Relaxed structures: Fm-3m Pt(100) on Pa-3 SrN2O6(100)

8 cells of Pt(100) on 1 of SrN2O6(100), with [010] along [010]; the film is strained by −2.4% and −2.4% in the plane and +3.5% along its normal. The learned potential PET-MAD placed the film on the substrate, for up to three pairs of terminations. DFT then relaxed up to 6 Å on each side of the interface, with the rest of the substrate held and the rest of the film rigid, and the same atoms of each slab alone.

The strained slab of Fm-3m Pt(100) alone (Pt48), relaxed in r2SCAN+rVV10:
48
Lattice="7.684 0 0 0 7.684 0 0 0 24" pbc="T T F"
Pt 0.04 1.649 7.007
Pt 3.879 1.649 7.007
Pt 1.96 3.572 7.007
Pt 5.801 3.568 7.007
Pt 0.036 5.491 7.007
Pt 3.882 5.491 7.007
Pt 1.96 7.41 7.007
Pt 5.801 7.414 7.007
Pt 1.96 1.649 8.982
Pt 5.802 1.649 8.982
Pt 0.039 3.57 8.981
Pt 3.881 3.57 8.982
Pt 1.96 5.491 8.982
Pt 5.802 5.491 8.982
Pt 0.039 7.412 8.982
Pt 3.881 7.412 8.982
Pt 0.04 1.649 10.996
Pt 3.882 1.649 10.996
Pt 1.961 3.57 10.996
Pt 5.803 3.57 10.996
Pt 0.04 5.49 10.996
Pt 3.882 5.49 10.996
Pt 1.961 7.411 10.996
Pt 5.803 7.412 10.996
Pt 1.961 1.648 13.01
Pt 5.804 1.648 13.01
Pt 0.04 3.569 13.01
Pt 3.882 3.569 13.01
Pt 1.961 5.49 13.01
Pt 5.804 5.49 13.01
Pt 0.04 7.411 13.01
Pt 3.882 7.411 13.01
Pt 0.039 1.647 15.04
Pt 3.881 1.647 15.04
Pt 1.96 3.568 15.04
Pt 5.802 3.568 15.04
Pt 0.039 5.489 15.04
Pt 3.881 5.489 15.04
Pt 1.96 7.41 15.04
Pt 5.802 7.41 15.04
Pt 1.958 1.646 17.021
Pt 5.8 1.646 17.021
Pt 0.037 3.567 17.021
Pt 3.879 3.567 17.021
Pt 1.958 5.488 17.021
Pt 5.8 5.488 17.021
Pt 0.037 7.409 17.021
Pt 3.879 7.409 17.021
